Relaxed structures from a DFT study of gaseous SbCl3(OH2); name: aquatrichloroantimony

They can include metastable forms and fragments. An ion may have rearranged or come apart. Learned potentials proposed many of the starting structures.

The neutral form of SbCl3(OH2) (3 Cl, 2 H, 1 O and 1 Sb atoms, singlet), relaxed in ωB97X-D3(BJ):
7
pbc="F F F"
Sb -0.661 -0.492 -0.926
Cl -2.762 -0.104 -1.887
Cl -0.024 1.758 -0.968
Cl -1.466 -0.54 1.27
O 1.643 -0.485 0.565
H 1.958 0.422 0.479
H 1.311 -0.559 1.467

The cation of SbCl3(OH2) (3 Cl, 2 H, 1 O and 1 Sb atoms, charge +1, doublet), relaxed in ωB97X-D3(BJ):
7
pbc="F F F"
Sb -0.698 -0.125 -0.613
Cl -2.295 -0.659 -2.162
Cl -0.342 2.079 -0.914
Cl -1.754 -0.341 1.367
O 1.365 -0.237 0.617
H 2.227 0.072 0.306
H 1.497 -0.789 1.4

The anion of SbCl3(OH2) (3 Cl, 2 H, 1 O and 1 Sb atoms, charge -1, doublet), relaxed in ωB97X-D3(BJ):
7
pbc="F F F"
Sb -1.915 -0.39 -0.71
Cl -3.054 0.496 -2.803
Cl 0.084 0.721 -1.353
Cl -0.715 -1.295 1.434
O 2.221 0.223 1.334
H 1.913 0.564 0.487
H 1.466 -0.318 1.611

The neutral form of SbCl2(OH2) (2 Cl, 2 H, 1 O and 1 Sb atoms, doublet), relaxed in ωB97X-D3(BJ):
6
pbc="F F F"
Sb 0.146 0.473 -1.296
Cl 1.759 -0.458 0.136
Cl 1.558 0.582 -3.168
O -1.153 0.12 1.227
H -0.401 -0.274 1.684
H -1.909 -0.443 1.416

The cation of SbCl2(OH2) (2 Cl, 2 H, 1 O and 1 Sb atoms, charge +1, singlet), relaxed in ωB97X-D3(BJ):
6
pbc="F F F"
Sb 0.28 1.292 -0.475
Cl 2.064 0.633 0.77
Cl 0.583 -0.063 -2.27
O -0.885 -0.261 0.608
H -0.379 -0.901 1.134
H -1.663 -0.7 0.233

The anion of SbCl2(OH2) (2 Cl, 2 H, 1 O and 1 Sb atoms, charge -1, singlet), relaxed in ωB97X-D3(BJ):
6
pbc="F F F"
Sb 1.652 1.647 -0.289
Cl 1.097 0.413 1.746
Cl -0.61 1.61 -1.217
O -0.894 -1.585 -0.12
H -0.26 -1.292 0.548
H -0.985 -0.794 -0.668
